Relaxed structures from a DFT study of P on Si's site next to interstitial F in SiC (P63mc)

They can include metastable forms and reference structures, such as a clean host or a free molecule. Learned potentials proposed many of the starting structures, and made any amorphous part.

A periodic cell (C80FPSi79, charge +2), relaxed in HSE06:
161
Lattice="-6.1457 10.6446 0 7.6821 -2.6612 -10.0564 -12.2914 -5.3223 0" pbc="T T T"
Si -0.007 -5.325 -10.053
Si -1.535 -2.664 -10.054
Si -3.072 0 -10.052
Si 0.004 0 -10.054
Si -4.614 2.663 -10.055
Si -1.537 2.667 -10.054
Si 1.543 2.668 -10.053
F -10.963 2.928 -9.092
C -3.096 -5.362 -8.163
C -6.127 -5.349 -8.172
C -7.681 -2.666 -8.177
C -4.61 -2.67 -8.177
C -1.534 -2.669 -8.17
C 1.554 -2.662 -8.173
C 4.692 -2.693 -8.155
C -9.224 0.007 -8.178
C -6.153 0.001 -8.176
C -3.072 0.001 -8.17
C 0.005 0 -8.172
C 3.087 -0.014 -8.171
C -7.716 2.663 -8.174
C -4.619 2.664 -8.173
C -1.53 2.675 -8.171
C 1.533 2.673 -8.168
C -6.153 5.318 -8.168
C -3.075 5.324 -8.178
C 0.007 5.4 -8.147
C -10.807 2.624 -7.699
Si -4.614 -0.89 -7.552
Si -3.075 -3.555 -7.546
Si 0.004 -3.554 -7.544
Si -6.147 -3.55 -7.545
Si -7.677 -0.896 -7.544
Si -1.535 -0.889 -7.547
Si 1.539 -0.887 -7.546
Si 4.629 -0.879 -7.527
Si -6.151 1.773 -7.543
Si -3.08 1.778 -7.549
Si 0 1.772 -7.545
Si 3.077 1.773 -7.546
Si -7.687 4.434 -7.526
Si -4.618 4.434 -7.54
Si -1.557 4.438 -7.542
Si 1.552 4.44 -7.528
Si -3.075 7.082 -7.543
Si -4.616 -6.12 -7.364
Si -9.154 1.72 -7.44
P -0.064 7.051 -7.415
C -3.079 -3.55 -5.657
C -9.217 -3.546 -5.661
C -6.153 -3.549 -5.651
C -10.755 -0.873 -5.65
C -7.69 -0.885 -5.652
C -4.625 -0.893 -5.669
C -1.537 -0.885 -5.655
C 1.538 -0.886 -5.654
C -6.152 1.778 -5.651
C -3.08 1.777 -5.665
C -0.001 1.776 -5.654
C -1.538 4.447 -5.665
C -6.146 7.095 -5.658
C -3.067 7.096 -5.661
C -7.667 -6.213 -5.647
C -12.313 1.761 -5.628
C -9.207 1.769 -5.583
C -7.688 4.437 -5.634
C -4.61 4.438 -5.65
C -10.753 4.477 -5.531
Si -1.543 -2.665 -5.055
Si -3.093 -0.005 -5.068
Si 3.082 0.001 -5.052
Si -1.544 2.671 -5.064
Si 1.54 2.669 -5.053
Si -4.608 7.979 -5.053
Si -6.159 -5.298 -4.977
Si -7.685 -2.658 -5.028
Si -4.616 -2.66 -5.035
Si -9.213 -0.01 -4.994
Si -6.15 0.001 -5.031
Si 0 0 -5.044
Si -10.738 2.679 -4.973
Si -7.665 2.67 -4.994
Si -4.611 2.663 -5.031
Si -9.198 5.346 -4.977
Si -6.145 5.325 -5.023
Si -3.078 5.323 -5.028
Si -0.006 5.291 -5.003
Si -1.566 7.997 -5.003
C -9.193 -5.329 -3.179
C -10.749 -2.635 -3.18
C -3.106 -0.011 -3.197
C -1.543 2.693 -3.196
C -7.698 7.97 -3.175
C -4.591 7.97 -3.176
C -7.685 -2.66 -3.142
C -4.615 -2.663 -3.148
C -12.291 0.002 -3.136
C -9.218 -0.001 -3.122
C -6.152 0 -3.143
C -0.001 0.003 -3.115
C -13.824 2.66 -3.137
C -10.761 2.658 -3.115
C -7.677 2.665 -3.12
C -4.611 2.661 -3.142
C -12.297 5.329 -3.111
C -9.209 5.329 -3.107
C -6.144 5.325 -3.135
C -3.071 5.326 -3.146
Si -10.685 -4.394 -2.61
Si -1.615 0.931 -2.641
Si -6.145 8.798 -2.603
Si -7.68 -4.429 -2.503
Si -12.292 -1.777 -2.529
Si -9.214 -1.77 -2.506
Si -6.149 -1.774 -2.515
Si -3.08 -1.775 -2.542
Si -13.829 0.885 -2.508
Si -10.752 0.882 -2.495
Si -7.679 0.888 -2.502
Si -4.618 0.885 -2.522
Si -15.363 3.55 -2.526
Si -12.294 3.554 -2.494
Si -9.212 3.551 -2.493
Si -6.14 3.552 -2.502
Si -3.077 3.555 -2.522
Si -10.754 6.214 -2.5
Si -7.676 6.211 -2.499
Si -4.604 6.204 -2.517
C -1.6 0.925 -0.796
C -10.708 -4.413 -0.742
Si -0.003 0.01 -0.718
C -6.141 8.835 -0.715
C -12.291 -1.779 -0.637
C -9.227 -1.781 -0.613
C -6.151 -1.776 -0.623
C -13.825 0.887 -0.623
C -10.754 0.885 -0.613
C -7.678 0.886 -0.615
C -4.6 0.88 -0.615
C -15.363 3.55 -0.635
C -12.292 3.549 -0.613
C -9.215 3.552 -0.61
C -6.138 3.553 -0.612
C -3.067 3.55 -0.625
C -13.837 6.208 -0.614
C -10.756 6.212 -0.614
C -7.676 6.23 -0.598
C -4.605 6.217 -0.623
C -9.22 8.871 -0.641
Si -10.768 -2.67 -0.013
Si -15.36 0.002 -0.005
Si -12.291 -0.002 -0.003
Si -6.145 -0.004 -0.003
Si -3.052 -0.008 -0.049
Si -16.891 2.668 -0.019
Si -13.826 2.66 -0.002
Si -4.601 2.66 -0.003
Si -1.529 2.658 -0.03
Si -15.373 5.317 -0.018
Si -10.764 7.983 -0.009
Si -7.685 8.012 -0.027

A periodic cell (C80FPSi79), relaxed in HSE06:
161
Lattice="-6.1457 10.6446 0 7.6821 -2.6612 -10.0564 -12.2914 -5.3223 0" pbc="T T T"
Si -9.217 -0.001 -10.052
Si -3.073 -0.003 -10.054
Si -0.001 0 -10.053
Si -10.754 2.663 -10.051
Si -7.685 2.659 -10.054
Si 1.539 2.661 -10.054
Si -3.072 5.322 -10.053
Si -1.539 -2.661 -10.047
C -6.217 -5.361 -8.229
C -3.004 -5.361 -8.225
C -7.681 -2.661 -8.168
C -1.54 -2.659 -8.163
C 1.534 -2.662 -8.171
C 4.601 -2.676 -8.174
C -4.61 -2.58 -8.241
C -9.217 0 -8.168
C -6.15 0.007 -8.163
C -3.069 0.012 -8.162
C -0.006 0.002 -8.169
C 3.055 0.001 -8.173
C -10.756 2.658 -8.171
C -7.676 2.651 -8.168
C -4.607 2.663 -8.172
C -1.537 2.665 -8.172
C 1.537 2.662 -8.169
C -6.128 5.326 -8.172
C -3.07 5.319 -8.172
C -0.001 5.322 -8.172
Si -6.116 -3.557 -7.556
Si -3.106 -3.557 -7.554
Si -4.611 -0.877 -7.572
Si 4.589 -0.896 -7.563
Si -7.664 4.428 -7.561
Si -4.611 -6.191 -7.541
Si -0.008 -3.545 -7.542
Si -7.686 -0.892 -7.542
Si -1.537 -0.89 -7.541
Si 1.529 -0.885 -7.545
Si -9.225 1.777 -7.542
Si -6.147 1.774 -7.545
Si -3.071 1.78 -7.545
Si 0.001 1.776 -7.544
Si 3.079 1.776 -7.544
Si -4.605 4.437 -7.544
Si -1.534 4.437 -7.543
Si 1.536 4.436 -7.544
Si -3.077 7.093 -7.545
Si 0.003 7.098 -7.543
F -4.611 -4.427 -6.892
C -7.682 -6.2 -5.661
C -10.758 -0.886 -5.652
C 1.537 -0.884 -5.652
C -6.141 1.768 -5.652
C -3.083 1.766 -5.652
C 0.002 1.779 -5.652
C -7.681 4.443 -5.657
C -4.612 4.437 -5.653
C -1.544 4.429 -5.653
C -3.076 7.099 -5.653
C -9.211 -3.544 -5.648
C -6.153 -3.475 -5.579
C -3.067 -3.474 -5.577
C -7.691 -0.878 -5.646
C -4.611 -0.94 -5.632
C -1.528 -0.873 -5.646
C -12.299 1.761 -5.649
C -9.218 1.768 -5.648
C -10.757 4.361 -5.604
C -6.155 7.101 -5.646
Si -9.215 -5.32 -5.031
Si -6.141 -5.338 -5.012
Si -10.753 -2.657 -5.029
Si -7.706 -2.629 -4.992
P -4.61 -2.649 -5.013
Si -1.511 -2.626 -4.991
Si -9.224 0.004 -5.029
Si -6.163 0 -5.021
Si -3.06 -0.001 -5.023
Si 0.009 0.01 -5.029
Si -10.759 2.625 -5.002
Si -7.687 2.662 -5.031
Si -4.612 2.664 -5.029
Si -1.539 2.658 -5.03
Si -9.224 5.306 -5.011
Si -6.147 5.325 -5.029
Si -3.075 5.324 -5.033
Si -0.007 5.315 -5.029
Si -4.609 7.987 -5.028
Si -1.535 7.987 -5.034
C -4.61 -2.654 -3.195
C -3.076 5.323 -3.152
C -9.217 -5.323 -3.145
C -10.756 -2.66 -3.144
C -7.695 -2.654 -3.12
C -12.294 -0.003 -3.144
C -9.22 0 -3.145
C -6.148 0.003 -3.142
C -3.075 0 -3.145
C 0.003 0.001 -3.147
C -10.757 2.647 -3.123
C -13.828 2.663 -3.148
C -7.684 2.662 -3.144
C -4.613 2.661 -3.147
C -1.541 2.659 -3.147
C -12.297 5.319 -3.131
C -9.214 5.32 -3.132
C -6.146 5.324 -3.143
C -7.667 7.992 -3.118
C -4.607 7.985 -3.142
Si -10.753 -4.437 -2.516
Si -7.688 -4.435 -2.505
Si -12.294 -1.777 -2.512
Si -9.227 -1.766 -2.504
Si -6.163 -1.764 -2.512
Si -3.055 -1.765 -2.513
Si -13.833 0.888 -2.522
Si -10.754 0.881 -2.508
Si -7.689 0.89 -2.51
Si -4.609 0.892 -2.511
Si -1.531 0.886 -2.516
Si -15.361 3.548 -2.513
Si -12.292 3.539 -2.506
Si -9.22 3.54 -2.506
Si -6.148 3.549 -2.513
Si -3.077 3.552 -2.52
Si -10.755 6.193 -2.518
Si -7.675 6.21 -2.505
Si -4.608 6.21 -2.513
Si -6.132 8.877 -2.499
C -10.754 -4.443 -0.634
C -12.293 -1.777 -0.625
C -9.213 -1.766 -0.626
C -6.137 -1.775 -0.629
C -13.836 0.892 -0.639
C -10.747 0.889 -0.629
C -7.682 0.887 -0.621
C -4.609 0.888 -0.623
C -1.537 0.876 -0.636
C -15.363 3.548 -0.622
C -12.292 3.547 -0.616
C -9.219 3.549 -0.617
C -6.149 3.549 -0.623
C -3.082 3.553 -0.638
C -13.829 6.21 -0.618
C -10.755 6.216 -0.631
C -7.68 6.209 -0.618
C -4.609 6.21 -0.622
C -9.223 8.866 -0.63
C -6.141 8.872 -0.616
Si -10.742 -2.669 -0.014
Si -7.682 -2.659 0
Si -12.294 0.015 -0.028
Si -6.145 0.003 0
Si -3.073 -0.001 -0.002
Si -13.83 2.658 0.001
Si -4.612 2.665 -0.002
Si -1.553 2.653 -0.019
Si -12.294 5.323 -0.001
Si -9.216 5.324 -0.001
Si -3.072 5.322 0.001
Si -7.678 7.984 0

A periodic cell (C80FPSi79, charge +2), relaxed in DD-r2SCAN (15.1% exact exchange):
161
Lattice="-6.1389 10.6329 0 7.6736 -2.6582 -10.0476 -12.2778 -5.3164 0" pbc="T T T"
Si -0.007 -5.32 -10.044
Si -1.534 -2.661 -10.045
Si -3.069 0 -10.043
Si 0.004 0 -10.045
Si -4.61 2.66 -10.046
Si -1.536 2.664 -10.045
Si 1.541 2.665 -10.044
F -10.948 2.918 -9.089
C -3.093 -5.356 -8.155
C -6.12 -5.344 -8.165
C -7.673 -2.663 -8.17
C -4.606 -2.667 -8.169
C -1.533 -2.666 -8.163
C 1.552 -2.659 -8.166
C -9.215 0.007 -8.17
C -6.146 0 -8.168
C -3.069 0.001 -8.164
C 0.004 -0.001 -8.165
C 3.083 -0.014 -8.164
C -7.709 2.659 -8.167
C -4.614 2.661 -8.166
C -1.529 2.671 -8.164
C 1.531 2.67 -8.161
C -6.147 5.311 -8.161
C -3.073 5.318 -8.171
C 4.686 -2.69 -8.149
C 0.006 5.392 -8.14
C -10.794 2.62 -7.687
Si -3.072 -3.551 -7.539
Si 0.003 -3.551 -7.538
Si -6.141 -3.546 -7.538
Si -7.669 -0.895 -7.537
Si -4.609 -0.889 -7.545
Si -1.534 -0.888 -7.541
Si 1.537 -0.887 -7.539
Si 4.623 -0.878 -7.52
Si -6.144 1.771 -7.537
Si -3.077 1.775 -7.542
Si 0 1.77 -7.539
Si 3.073 1.771 -7.539
Si -7.679 4.428 -7.519
Si -4.614 4.428 -7.534
Si -1.557 4.433 -7.534
Si 1.55 4.435 -7.521
Si -3.074 7.074 -7.535
Si -4.611 -6.115 -7.359
Si -9.144 1.717 -7.434
P -0.065 7.043 -7.408
C -9.208 -3.543 -5.656
C -3.076 -3.547 -5.652
C -4.62 -0.892 -5.664
C -1.536 -0.885 -5.65
C -3.077 1.775 -5.66
C -1.537 4.441 -5.659
C -6.139 7.087 -5.652
C -3.064 7.088 -5.656
C -7.659 -6.206 -5.642
C -6.147 -3.546 -5.646
C -10.743 -0.873 -5.645
C -7.682 -0.884 -5.646
C 1.536 -0.885 -5.649
C -12.3 1.758 -5.622
C -9.197 1.767 -5.579
C -6.145 1.775 -5.646
C -0.001 1.774 -5.65
C -7.68 4.431 -5.629
C -4.606 4.433 -5.645
C -10.742 4.471 -5.529
Si -3.09 -0.006 -5.063
Si -1.543 2.667 -5.058
Si -6.152 -5.293 -4.973
Si -7.677 -2.656 -5.024
Si -4.611 -2.658 -5.03
Si -1.542 -2.662 -5.05
Si -9.203 -0.011 -4.989
Si -6.143 0.001 -5.026
Si -0.001 0 -5.041
Si 3.078 0.001 -5.047
Si -10.726 2.676 -4.966
Si -7.657 2.666 -4.99
Si -4.606 2.659 -5.026
Si 1.538 2.665 -5.047
Si -9.189 5.339 -4.974
Si -6.138 5.319 -5.018
Si -3.075 5.317 -5.023
Si -0.006 5.284 -4.998
Si -4.603 7.97 -5.047
Si -1.565 7.988 -4.999
C -9.185 -5.323 -3.176
C -10.738 -2.634 -3.177
C -3.102 -0.011 -3.194
C -1.541 2.689 -3.192
C -7.689 7.961 -3.171
C -4.588 7.962 -3.173
C -7.677 -2.658 -3.139
C -4.61 -2.661 -3.145
C -12.278 0.002 -3.134
C -9.208 -0.001 -3.12
C -6.146 0 -3.14
C -0.002 0.002 -3.113
C -13.81 2.657 -3.134
C -10.749 2.655 -3.112
C -7.669 2.662 -3.118
C -4.606 2.658 -3.139
C -12.284 5.323 -3.109
C -9.2 5.323 -3.105
C -6.138 5.319 -3.132
C -3.068 5.32 -3.143
Si -10.674 -4.39 -2.605
Si -1.613 0.929 -2.636
Si -6.139 8.79 -2.599
Si -7.672 -4.424 -2.501
Si -12.279 -1.775 -2.527
Si -9.205 -1.769 -2.504
Si -6.143 -1.772 -2.512
Si -3.077 -1.774 -2.54
Si -13.815 0.884 -2.506
Si -10.741 0.881 -2.493
Si -7.671 0.887 -2.5
Si -4.614 0.884 -2.52
Si -15.347 3.546 -2.523
Si -12.281 3.55 -2.492
Si -9.202 3.547 -2.491
Si -6.134 3.547 -2.499
Si -3.074 3.551 -2.52
Si -10.742 6.207 -2.497
Si -7.669 6.204 -2.497
Si -4.6 6.197 -2.514
C -1.599 0.924 -0.796
C -10.698 -4.408 -0.741
Si -0.004 0.011 -0.712
C -6.135 8.826 -0.714
C -12.278 -1.778 -0.637
C -9.218 -1.779 -0.612
C -6.144 -1.775 -0.622
C -13.81 0.886 -0.622
C -10.742 0.884 -0.613
C -7.67 0.884 -0.614
C -4.595 0.879 -0.614
C -15.347 3.546 -0.634
C -12.279 3.545 -0.613
C -9.205 3.548 -0.61
C -6.132 3.549 -0.612
C -3.064 3.546 -0.625
C -13.822 6.2 -0.614
C -10.745 6.205 -0.614
C -7.668 6.223 -0.598
C -4.6 6.21 -0.622
C -9.21 8.861 -0.641
Si -3.049 -0.008 -0.05
Si -10.757 -2.668 -0.013
Si -12.278 -0.002 -0.003
Si -6.138 -0.004 -0.002
Si -16.873 2.666 -0.018
Si -13.812 2.657 -0.002
Si -4.597 2.657 -0.003
Si -1.528 2.655 -0.03
Si -15.357 5.31 -0.018
Si -3.066 5.318 -0.005
Si -10.752 7.974 -0.008
Si -7.677 8.004 -0.027

A periodic cell (C80FPSi79), relaxed in DD-r2SCAN (15.1% exact exchange):
161
Lattice="-6.1389 10.6329 0 7.6736 -2.6582 -10.0476 -12.2778 -5.3164 0" pbc="T T T"
Si -1.538 -2.659 -10.038
Si -9.206 -0.001 -10.043
Si -3.069 -0.003 -10.045
Si -0.001 0 -10.044
Si -10.742 2.66 -10.042
Si -7.677 2.655 -10.045
Si 1.538 2.658 -10.045
Si -3.068 5.316 -10.045
C -6.212 -5.357 -8.223
C -2.999 -5.357 -8.219
C -7.671 -2.659 -8.161
C -1.539 -2.657 -8.156
C 1.532 -2.659 -8.164
C 4.595 -2.673 -8.167
C -4.605 -2.576 -8.236
C -9.207 -0.001 -8.161
C -6.144 0.007 -8.157
C -3.065 0.011 -8.155
C -0.006 0.002 -8.162
C 3.051 0.001 -8.166
C -7.668 2.648 -8.162
C -10.744 2.655 -8.164
C -4.602 2.66 -8.165
C -1.535 2.662 -8.165
C 1.535 2.658 -8.162
C -6.122 5.319 -8.165
C -3.067 5.313 -8.165
C -0.001 5.316 -8.165
Si -6.107 -3.555 -7.55
Si -4.606 -0.877 -7.567
Si 4.584 -0.896 -7.557
Si -7.656 4.422 -7.555
Si -4.606 -6.182 -7.534
Si -3.105 -3.554 -7.548
Si -0.008 -3.541 -7.536
Si -7.677 -0.892 -7.535
Si -1.536 -0.889 -7.534
Si 1.527 -0.885 -7.538
Si -9.214 1.774 -7.535
Si -6.14 1.771 -7.539
Si -3.068 1.777 -7.538
Si 0.001 1.774 -7.537
Si 3.076 1.774 -7.537
Si -4.6 4.431 -7.537
Si -1.532 4.431 -7.537
Si 1.535 4.431 -7.537
Si -3.073 7.084 -7.538
Si 0.003 7.09 -7.536
F -4.606 -4.422 -6.896
C -7.674 -6.194 -5.656
C -7.673 4.437 -5.652
C -9.2 -3.541 -5.643
C -6.146 -3.473 -5.574
C -3.063 -3.472 -5.573
C -10.746 -0.885 -5.647
C -7.682 -0.878 -5.641
C -4.606 -0.938 -5.627
C -1.527 -0.873 -5.641
C 1.535 -0.883 -5.647
C -12.285 1.76 -5.644
C -9.208 1.766 -5.643
C -6.135 1.765 -5.647
C -3.079 1.763 -5.647
C 0.002 1.777 -5.647
C -10.745 4.358 -5.599
C -4.607 4.431 -5.648
C -1.542 4.424 -5.648
C -6.148 7.093 -5.641
C -3.073 7.091 -5.649
Si -9.205 -5.315 -5.026
Si -6.135 -5.333 -5.006
Si -10.742 -2.655 -5.024
Si -7.697 -2.627 -4.988
P -4.605 -2.646 -5.007
Si -1.51 -2.625 -4.987
Si -9.214 0.004 -5.025
Si -6.156 0 -5.017
Si -3.056 -0.001 -5.018
Si 0.009 0.009 -5.025
Si -10.747 2.623 -4.998
Si -7.678 2.659 -5.026
Si -4.607 2.66 -5.025
Si -1.537 2.655 -5.025
Si -9.214 5.299 -5.005
Si -6.141 5.319 -5.024
Si -3.072 5.318 -5.028
Si -0.006 5.31 -5.024
Si -4.604 7.978 -5.024
Si -1.533 7.978 -5.03
C -4.605 -2.652 -3.19
C -9.207 -5.317 -3.143
C -10.744 -2.658 -3.141
C -7.687 -2.652 -3.118
C -12.28 -0.003 -3.141
C -9.21 0 -3.143
C -6.141 0.002 -3.139
C -3.071 0 -3.142
C 0.003 0 -3.145
C -10.745 2.644 -3.121
C -13.812 2.66 -3.145
C -7.675 2.658 -3.141
C -4.608 2.658 -3.144
C -1.539 2.656 -3.144
C -12.283 5.313 -3.128
C -9.204 5.314 -3.128
C -6.139 5.317 -3.14
C -3.073 5.317 -3.149
C -7.658 7.983 -3.116
C -4.602 7.976 -3.14
Si -10.741 -4.432 -2.514
Si -7.68 -4.431 -2.503
Si -12.281 -1.775 -2.51
Si -9.216 -1.765 -2.502
Si -6.156 -1.762 -2.509
Si -3.051 -1.763 -2.51
Si -13.817 0.886 -2.52
Si -10.742 0.88 -2.506
Si -7.68 0.888 -2.508
Si -4.604 0.89 -2.509
Si -1.529 0.885 -2.514
Si -15.344 3.544 -2.511
Si -12.278 3.534 -2.504
Si -9.21 3.536 -2.503
Si -6.141 3.545 -2.511
Si -3.074 3.547 -2.518
Si -10.743 6.185 -2.515
Si -7.666 6.203 -2.502
Si -4.602 6.203 -2.51
Si -6.125 8.867 -2.497
C -10.742 -4.439 -0.634
C -12.279 -1.775 -0.624
C -9.203 -1.765 -0.626
C -6.13 -1.774 -0.628
C -13.821 0.891 -0.639
C -10.735 0.888 -0.629
C -7.674 0.886 -0.62
C -4.604 0.887 -0.623
C -1.535 0.875 -0.635
C -15.346 3.543 -0.621
C -12.278 3.543 -0.616
C -9.209 3.545 -0.616
C -6.142 3.545 -0.623
C -3.079 3.549 -0.638
C -13.814 6.203 -0.617
C -10.743 6.209 -0.63
C -7.671 6.202 -0.618
C -4.604 6.203 -0.622
C -9.213 8.856 -0.629
C -6.134 8.861 -0.615
Si -10.73 -2.667 -0.015
Si -7.674 -2.656 0
Si -12.28 0.015 -0.028
Si -6.139 0.002 0.001
Si -3.069 -0.001 -0.001
Si -1.552 2.649 -0.019
Si -13.815 2.655 0.001
Si -4.607 2.662 -0.002
Si -12.28 5.316 0
Si -9.206 5.317 0
Si -3.068 5.315 0.001
Si -7.67 7.974 0.001

A periodic cell (C80FPSi79, charge +2), relaxed in r2SCAN:
161
Lattice="-6.1558 10.6621 0 7.6947 -2.6655 -10.0771 -12.3115 -5.3311 0" pbc="T T T"
Si -0.007 -5.335 -10.073
Si -1.538 -2.669 -10.074
Si -3.077 0 -10.073
Si 0.004 0 -10.075
Si -4.622 2.667 -10.075
Si -1.54 2.672 -10.075
Si 1.545 2.672 -10.074
F -11.004 2.931 -9.117
C -6.137 -5.358 -8.189
C -3.101 -5.371 -8.179
C -7.694 -2.671 -8.194
C -4.618 -2.674 -8.194
C -1.537 -2.674 -8.188
C 1.556 -2.666 -8.191
C 4.698 -2.696 -8.173
C -9.239 0.006 -8.195
C -6.162 0 -8.193
C -3.077 0.001 -8.188
C 0.004 -0.001 -8.189
C 3.092 -0.014 -8.188
C -7.728 2.667 -8.191
C -4.626 2.668 -8.19
C -1.533 2.679 -8.188
C 1.536 2.677 -8.186
C -6.164 5.326 -8.185
C -3.081 5.333 -8.195
C 0.007 5.406 -8.164
C -10.821 2.626 -7.701
Si -6.157 -3.556 -7.56
Si -3.08 -3.561 -7.561
Si 0.003 -3.56 -7.56
Si -7.689 -0.898 -7.559
Si -4.622 -0.892 -7.568
Si -1.538 -0.89 -7.563
Si 1.541 -0.889 -7.562
Si -6.16 1.775 -7.559
Si -3.085 1.78 -7.564
Si 0 1.775 -7.561
Si 3.082 1.776 -7.561
Si -4.627 4.441 -7.556
Si -1.561 4.445 -7.556
Si -3.082 7.093 -7.557
Si 4.636 -0.88 -7.542
Si -9.168 1.721 -7.459
Si -7.7 4.441 -7.541
Si 1.555 4.446 -7.543
Si -4.623 -6.131 -7.381
P -0.065 7.061 -7.427
C -7.68 -6.223 -5.658
C -9.233 -3.553 -5.673
C -6.164 -3.555 -5.663
C -3.084 -3.556 -5.669
C -10.773 -0.876 -5.661
C -7.703 -0.887 -5.663
C -4.632 -0.894 -5.681
C -1.54 -0.887 -5.667
C 1.54 -0.888 -5.666
C -6.162 1.78 -5.663
C -3.085 1.779 -5.677
C -0.001 1.779 -5.667
C -4.618 4.445 -5.661
C -1.542 4.453 -5.676
C -6.156 7.106 -5.669
C -3.073 7.108 -5.672
C -12.335 1.762 -5.635
C -9.222 1.772 -5.597
C -7.7 4.444 -5.646
C -10.771 4.484 -5.544
Si -1.546 -2.669 -5.064
Si -3.098 -0.006 -5.078
Si -0.001 0 -5.056
Si 3.086 0.001 -5.061
Si -1.547 2.674 -5.073
Si 1.542 2.672 -5.062
Si -4.616 7.992 -5.062
Si -6.169 -5.307 -4.988
Si -7.698 -2.663 -5.038
Si -4.623 -2.665 -5.044
Si -9.229 -0.011 -5.005
Si -6.16 0.001 -5.041
Si -10.755 2.683 -4.981
Si -7.678 2.674 -5.005
Si -4.619 2.667 -5.041
Si -6.155 5.333 -5.033
Si -3.083 5.331 -5.038
Si -0.006 5.297 -5.012
Si -9.214 5.354 -4.988
Si -1.57 8.01 -5.012
C -9.21 -5.338 -3.185
C -4.623 -2.668 -3.154
C -10.767 -2.642 -3.186
C -3.111 -0.011 -3.204
C -1.546 2.697 -3.203
C -3.077 5.334 -3.152
C -7.71 7.983 -3.181
C -4.6 7.984 -3.182
C -7.698 -2.665 -3.148
C -12.312 0.001 -3.142
C -9.234 -0.001 -3.13
C -6.163 0 -3.15
C -0.002 0.002 -3.123
C -13.848 2.665 -3.143
C -10.779 2.662 -3.121
C -7.69 2.669 -3.128
C -4.618 2.666 -3.149
C -12.318 5.338 -3.118
C -9.225 5.338 -3.114
C -6.155 5.334 -3.141
Si -10.704 -4.403 -2.612
Si -1.618 0.931 -2.646
Si -6.156 8.814 -2.606
Si -7.693 -4.436 -2.508
Si -12.313 -1.781 -2.534
Si -9.23 -1.774 -2.512
Si -6.159 -1.777 -2.52
Si -3.085 -1.778 -2.548
Si -13.853 0.886 -2.513
Si -10.77 0.883 -2.501
Si -7.692 0.889 -2.507
Si -4.626 0.887 -2.528
Si -15.389 3.556 -2.531
Si -12.315 3.559 -2.499
Si -9.227 3.557 -2.498
Si -6.151 3.557 -2.507
Si -3.082 3.56 -2.528
Si -10.772 6.224 -2.505
Si -7.69 6.221 -2.504
Si -4.612 6.215 -2.522
C -1.605 0.928 -0.802
C -10.727 -4.421 -0.74
Si -0.004 0.01 -0.714
C -6.151 8.85 -0.716
C -12.312 -1.783 -0.638
C -9.243 -1.784 -0.614
C -6.161 -1.78 -0.624
C -13.848 0.888 -0.624
C -10.772 0.887 -0.615
C -7.691 0.887 -0.616
C -4.608 0.881 -0.617
C -15.389 3.555 -0.636
C -12.312 3.555 -0.615
C -9.23 3.558 -0.612
C -6.149 3.559 -0.614
C -3.072 3.556 -0.627
C -13.86 6.217 -0.616
C -10.774 6.222 -0.616
C -7.689 6.24 -0.6
C -4.613 6.227 -0.624
C -9.235 8.886 -0.643
Si -3.057 -0.008 -0.051
Si -10.786 -2.675 -0.012
Si -15.386 0.002 -0.004
Si -12.311 -0.002 -0.003
Si -6.155 -0.004 -0.002
Si -16.919 2.673 -0.018
Si -13.849 2.665 -0.002
Si -4.609 2.664 -0.002
Si -1.533 2.662 -0.031
Si -15.399 5.325 -0.017
Si -10.782 7.996 -0.008
Si -7.697 8.026 -0.027
